Relaxed structures: La3PSe2

One point defect at a time was put into La3PSe2: Se-on-P antisite; Se vacancy (site 2 of 3); P interstitial. The perfect cell has 36 atoms. Its lattice was held, and the atoms relaxed.

La3PSe2 (C2/m), relaxed in PBEsol:
{"group": "C2/m", "cell": {"a": 7.34, "b": 12.721, "c": 7.383, "beta": 109.38}, "sites": [["La", "4i", 0.2369, 0.5, 0.2381], ["La", "8j", 0.2492, 0.3289, 0.7615], ["P", "4g", 0, 0.3332, 0], ["Se", "2a", 0, 0, 0], ["Se", "2d", 0, 0.5, 0.5], ["Se", "4h", 0, 0.1644, 0.5]]}

A neutral Se-on-P antisite in La3PSe2 (C2/m), 36-atom cell, relaxed in r2SCAN:
36
Lattice="1.2411 -6.4493 7.0736 1.2411 6.4493 7.0736 -9.9255 0 7.0777" pbc="T T T"
Se -1.241 -2.125 3.537
Se -1.241 2.115 3.537
Se -4.953 -0.016 3.556
La -0.034 -4.242 5.409
La 0.075 0.001 5.408
La -0.043 4.232 5.398
P -2.48 -4.299 7.075
Se -6.203 -2.15 7.076
P 1.24 -2.151 7.075
Se -9.92 -0.005 7.078
Se -2.487 -0.005 7.075
P -6.203 2.151 7.076
P 1.24 2.151 7.073
P -2.48 4.298 7.074
La -1.207 2.208 8.74
La -4.927 4.238 8.744
La -4.873 -4.297 8.791
La -1.198 -2.217 8.75
La -5.007 0.077 8.788
Se -3.726 -2.114 10.602
Se -7.454 -0.016 10.597
Se 0 0 10.611
Se -3.721 2.135 10.631
La -6.158 -6.373 12.438
La -6.293 2.153 12.435
La -2.445 4.225 12.441
La -2.522 -4.228 12.477
La -6.238 -2.212 12.482
La -2.403 -0.006 12.479
Se -4.962 0.01 14.15
La -7.403 -4.228 15.823
La -7.521 -0.006 15.821
La -0.074 0.001 15.814
La -7.48 4.225 15.858
Se -6.198 -2.114 17.698
Se -6.204 2.135 17.669

A neutral Se-on-P antisite in La3PSe2 (C2/m), 36-atom cell, relaxed in PBEsol:
36
Lattice="1.2234 -6.3604 6.9647 1.2234 6.3604 6.9647 -9.7873 0 6.9693" pbc="T T T"
Se -1.223 -2.095 3.483
Se -4.884 -0.015 3.5
Se -1.223 2.087 3.483
La -0.03 -4.189 5.31
La 0.066 0 5.313
La -0.037 4.182 5.302
P -2.447 -4.239 6.967
Se -6.117 -2.121 6.968
P 1.223 -2.122 6.966
Se -9.784 -0.003 6.969
Se -2.45 -0.003 6.967
P -6.117 2.121 6.968
P 1.223 2.121 6.964
P -2.446 4.239 6.965
La -1.187 -2.179 8.629
La -1.194 2.172 8.621
La -4.862 4.186 8.625
La -4.818 -4.238 8.667
La -4.932 0.064 8.662
Se -3.673 -2.087 10.442
Se -7.351 -0.015 10.436
Se 0 0 10.448
Se -3.667 2.106 10.465
La -6.079 -6.296 12.239
La -6.192 2.122 12.234
La -2.416 4.177 12.241
La -2.482 -4.179 12.272
La -6.149 -2.174 12.276
La -2.38 -0.004 12.275
Se -4.894 0.006 13.932
La -7.305 -4.179 15.593
La -7.408 -0.004 15.59
La -0.066 0 15.583
La -7.372 4.177 15.624
Se -6.114 -2.087 17.423
Se -6.12 2.106 17.4

A neutral Se vacancy (site 2 of 3) in La3PSe2 (C2/m), 36-atom cell, relaxed in r2SCAN:
{"group": "C2/m", "cell": {"a": 14.363, "b": 12.899, "c": 12.191, "beta": 115.54}, "sites": [["La", "4i", 0.0098, 0.5, 0.2548], ["La", "4i", 0.1581, 0, 0.0788], ["La", "4i", 0.1758, 0, 0.5875], ["La", "8j", 0.0043, 0.172, 0.246], ["La", "8j", 0.1628, 0.328, 0.0878], ["La", "8j", 0.1717, 0.3273, 0.5795], ["P", "4g", 0, 0.1665, 0], ["P", "8j", 0.1673, 0.3324, 0.3339], ["Se", "2b", 0, 0.5, 0], ["Se", "4h", 0, 0.1646, 0.5], ["Se", "4i", 0.1668, 0, 0.8333], ["Se", "4i", 0.1669, 0, 0.3328], ["Se", "8j", 0.1661, 0.3363, 0.8325]]}

A neutral Se vacancy (site 2 of 3) in La3PSe2 (C2/m), 36-atom cell, relaxed in PBEsol:
{"group": "C2/m", "cell": {"a": 14.143, "b": 12.721, "c": 12.015, "beta": 115.49}, "sites": [["La", "4i", 0.0091, 0.5, 0.2535], ["La", "4i", 0.1592, 0, 0.0795], ["La", "4i", 0.1744, 0, 0.5868], ["La", "8j", 0.0037, 0.1711, 0.2464], ["La", "8j", 0.1636, 0.3283, 0.0871], ["La", "8j", 0.1716, 0.3273, 0.5802], ["P", "4g", 0, 0.1666, 0], ["P", "8j", 0.1675, 0.3323, 0.334], ["Se", "2b", 0, 0.5, 0], ["Se", "4h", 0, 0.165, 0.5], ["Se", "4i", 0.1669, 0, 0.8335], ["Se", "4i", 0.1672, 0, 0.3331], ["Se", "8j", 0.1658, 0.3364, 0.8322]]}

A neutral P interstitial in La3PSe2 (C2/m), 36-atom cell, relaxed in r2SCAN:
37
Lattice="1.2411 -6.4493 7.0736 1.2411 6.4493 7.0736 -9.9255 0 7.0777" pbc="T T T"
Se -1.173 -2.123 3.486
Se -1.259 2.133 3.539
La -0.024 -4.243 5.364
La -3.578 -2.223 5.362
La 0.057 -0.006 5.367
La -0.076 4.228 5.398
P 1.234 -2.154 7.037
P -2.444 -4.317 7.071
P -6.202 -2.149 7.085
Se -2.468 0.018 7.068
P 1.205 2.14 7.05
P -2.498 4.301 7.145
La -4.915 -4.186 8.72
La -1.188 -2.207 8.739
La -5.047 -0.034 8.728
La -1.179 2.198 8.758
La -4.92 4.234 8.963
Se -3.616 -6.184 10.546
Se -3.581 1.878 10.523
Se -3.709 -2.114 10.619
Se -7.483 -0.048 10.555
Se -0.003 -0.013 10.613
P -4.961 4.285 11.882
La -6.19 -6.295 12.44
La -6.321 2.047 12.443
La -2.516 -4.196 12.501
La -6.244 -2.199 12.466
La -2.386 -0.02 12.492
Se 2.461 -0.005 14.118
P -4.948 -4.241 14.199
Se -4.936 -0.047 14.202
La -7.452 -4.235 15.807
La -7.557 -0.006 15.805
La -0.045 0.018 15.83
La -7.398 4.228 15.757
Se -6.477 -2.127 17.612
Se -6.219 2.162 17.631

A neutral P interstitial in La3PSe2 (C2/m), 36-atom cell, relaxed in PBEsol:
37
Lattice="1.2234 -6.3604 6.9647 1.2234 6.3604 6.9647 -9.7873 0 6.9693" pbc="T T T"
Se -1.144 -2.094 3.424
Se -1.24 2.101 3.487
La -0.019 -4.189 5.27
La -3.504 -2.185 5.269
La 0.051 -0.008 5.275
La -0.074 4.177 5.31
P 1.184 2.104 6.945
P -2.407 -4.26 6.968
Se -2.429 0.019 6.966
P -2.465 4.24 7.037
La -4.847 -4.148 8.595
La -1.177 -2.171 8.622
La -4.962 -0.021 8.599
La -1.17 2.163 8.64
La -4.854 4.181 8.813
Se -3.579 -6.126 10.401
Se -3.659 -2.086 10.447
Se -7.382 -0.062 10.378
Se -3.551 1.876 10.384
Se -0.005 -0.012 10.453
P -4.897 4.23 11.687
La -6.126 -6.181 12.242
La -6.239 1.989 12.239
La -2.477 -4.146 12.299
La -6.149 -2.162 12.259
La -2.365 -0.023 12.295
P -8.567 -2.124 13.905
Se 2.418 0.004 13.906
P -4.886 4.24 13.903
P -4.878 -4.178 13.984
Se -4.868 -0.051 13.988
La -7.311 4.178 15.508
La -7.344 -4.186 15.584
La -7.438 -0.002 15.579
La -0.043 0.013 15.602
Se -6.138 2.15 17.345
Se -6.361 -2.096 17.363
